Relaxed structures from a DFT study of HexSH adsorbed on bare θ-TaN(0001), ending in Ta

They can include metastable forms and reference structures, such as a clean host or a free molecule. Learned potentials proposed many of the starting structures, and made any amorphous part.

A slab (C6H14N36STa48), relaxed in rev-vdW-DF2 with the first 36 atoms held:
105
Lattice="10.1844 0 0 -5.0922 8.8199 0 0 0 33.1122" pbc="T T F"
Ta 0 0 5.017
Ta 5.092 0 5.017
Ta 2.546 1.47 5.017
Ta 7.638 1.47 5.017
Ta 0 2.94 5.017
Ta 5.092 2.94 5.017
Ta -2.546 4.41 5.017
Ta 2.546 4.41 5.017
Ta 0 5.88 5.017
Ta 5.092 5.88 5.017
Ta -2.546 7.35 5.017
Ta 2.546 7.35 5.017
N 3.394 0 6.462
N 8.487 0 6.462
N 0.849 1.47 6.462
N 5.941 1.47 6.462
N -1.698 2.94 6.462
N 3.395 2.94 6.462
N 0.849 4.41 6.462
N 5.941 4.41 6.462
N -1.698 5.88 6.462
N 3.394 5.88 6.462
N -4.243 7.35 6.462
N 0.849 7.35 6.462
Ta 0 0 7.907
Ta 5.092 0 7.907
Ta 2.546 1.47 7.907
Ta 7.638 1.47 7.907
Ta 0 2.94 7.907
Ta 5.092 2.94 7.907
Ta -2.546 4.41 7.907
Ta 2.546 4.41 7.907
Ta 0 5.88 7.907
Ta 5.092 5.88 7.907
Ta -2.546 7.35 7.907
Ta 2.546 7.35 7.907
N 3.392 0.002 9.356
N 8.488 0 9.353
N 0.851 1.469 9.356
N 5.94 1.472 9.354
N -1.696 2.94 9.353
N 3.394 2.939 9.36
N 0.85 4.41 9.354
N 5.939 4.407 9.354
N -1.698 5.881 9.354
N 3.392 5.877 9.354
N 5.94 7.348 9.355
N 0.847 7.351 9.353
Ta 5.089 0.005 10.803
Ta 2.546 1.47 10.814
Ta 7.641 1.472 10.801
Ta 0.005 2.94 10.804
Ta 5.09 2.938 10.812
Ta -2.545 4.408 10.8
Ta 2.545 4.408 10.813
Ta 0 5.883 10.801
Ta 5.089 5.875 10.801
Ta -2.549 7.349 10.804
Ta 2.544 7.35 10.8
Ta 5.092 8.816 10.804
N 8.485 -0.001 12.223
N 0.836 1.466 12.226
N 5.952 1.463 12.22
N -1.69 2.941 12.218
N 0.838 4.417 12.222
N 5.947 4.413 12.218
N -1.698 5.878 12.224
N 3.392 5.886 12.217
N 5.935 7.34 12.224
N 0.846 7.356 12.218
N -1.695 8.809 12.225
N 3.393 2.937 12.251
Ta 2.518 1.422 13.712
Ta 7.648 1.464 13.684
Ta 5.141 2.936 13.704
Ta -0.039 2.95 13.681
Ta -2.549 4.423 13.683
Ta 2.516 4.456 13.711
Ta -0.011 5.888 13.685
Ta 5.092 5.881 13.673
Ta -2.543 7.34 13.689
Ta 2.556 7.356 13.68
Ta 0.027 8.793 13.68
Ta 5.08 8.818 13.69
H -3.414 8.789 14.782
S 3.388 2.934 15.444
H 3.973 5.601 16.564
H 4.734 7.997 16.761
H 5.62 3.707 17.105
H 6.334 6.113 17.186
C 3.616 2.953 17.299
H -3.049 8.544 17.331
H 3.85 1.905 17.536
C 4.341 5.393 17.588
H 2.627 3.216 17.702
C 4.717 3.917 17.708
C 5.136 7.809 17.777
H 0.931 0.977 17.924
C 5.508 6.331 17.891
C -3.87 8.742 18.04
H 3.49 5.615 18.259
H 4.309 8.038 18.473
H 4.983 3.681 18.755
H 5.904 6.125 18.903
H -3.473 8.606 19.059

A slab (C6H14N36STa48), relaxed in vdW-DF2 with the first 36 atoms held:
105
Lattice="10.427 0 0 -5.2135 9.03 0 0 0 33.9009" pbc="T T F"
Ta 0 0 5.136
Ta 5.214 0 5.136
Ta 2.606 1.505 5.136
Ta 7.82 1.505 5.136
Ta 0 3.01 5.136
Ta 5.214 3.01 5.136
Ta -2.606 4.515 5.136
Ta 2.606 4.515 5.136
Ta 0 6.02 5.136
Ta 5.213 6.02 5.136
Ta -2.606 7.525 5.136
Ta 2.606 7.525 5.136
N 3.475 0 6.616
N 8.689 0 6.616
N 0.869 1.505 6.616
N 6.083 1.505 6.616
N -1.738 3.01 6.616
N 3.475 3.01 6.616
N 0.869 4.515 6.616
N 6.083 4.515 6.616
N -1.738 6.02 6.616
N 3.475 6.02 6.616
N -4.345 7.525 6.616
N 0.869 7.525 6.616
Ta 0 0 8.095
Ta 5.214 0 8.095
Ta 2.606 1.505 8.095
Ta 7.82 1.505 8.095
Ta 0 3.01 8.095
Ta 5.214 3.01 8.095
Ta -2.606 4.515 8.095
Ta 2.606 4.515 8.095
Ta 0 6.02 8.095
Ta 5.213 6.02 8.095
Ta -2.606 7.525 8.095
Ta 2.606 7.525 8.095
N 3.473 0.002 9.578
N 8.69 0 9.575
N 0.871 1.504 9.578
N 6.081 1.507 9.576
N -1.736 3.01 9.575
N 3.474 3.009 9.583
N 0.871 4.515 9.577
N 6.081 4.511 9.576
N -1.739 6.02 9.576
N 3.473 6.016 9.576
N 0.868 7.526 9.575
N 6.081 7.523 9.577
Ta 5.209 0.006 11.061
Ta 2.607 1.506 11.074
Ta 7.823 1.507 11.058
Ta 0.007 3.01 11.062
Ta 5.211 3.008 11.072
Ta -2.605 4.513 11.058
Ta 2.606 4.512 11.074
Ta 0 6.024 11.059
Ta 5.21 6.014 11.059
Ta -2.611 7.524 11.061
Ta 2.604 7.525 11.057
Ta 5.214 9.026 11.061
N 0.86 1.496 12.509
N 6.095 1.501 12.504
N -1.728 3.01 12.499
N 3.473 3.004 12.543
N 0.861 4.524 12.506
N 6.09 4.514 12.501
N -1.739 6.02 12.509
N 3.47 6.025 12.502
N 0.864 7.534 12.499
N 6.076 7.514 12.506
N -1.741 9.019 12.509
N 3.476 9.029 12.508
Ta 10.405 0 14.02
Ta 2.578 1.455 14.048
Ta 7.829 1.498 14.015
Ta -0.05 3.021 14.011
Ta 5.276 3.006 14.046
Ta -2.611 4.529 14.014
Ta -0.012 6.026 14.016
Ta 5.218 6.028 14
Ta -2.596 7.507 14.02
Ta 2.619 7.53 14.011
Ta 0.034 8.994 14.01
Ta 2.57 4.573 14.055
H -3.498 8.992 15.089
S 3.474 3.006 15.826
H 4.125 5.636 17.138
H 4.98 8.003 17.389
H 5.712 3.646 17.627
C 3.671 2.967 17.737
H 6.524 6.026 17.711
H -2.997 8.44 17.798
H 3.852 1.912 17.942
H 2.691 3.261 18.115
C 4.503 5.385 18.136
C 4.811 3.874 18.208
C 5.733 6.265 18.435
C 5.428 7.776 18.364
H 1.213 0.686 18.496
C -3.749 8.654 18.564
H 3.692 5.623 18.836
H 4.673 8.031 19.116
H 5.035 3.593 19.245
H 6.135 6.018 19.427
H -3.292 8.475 19.542
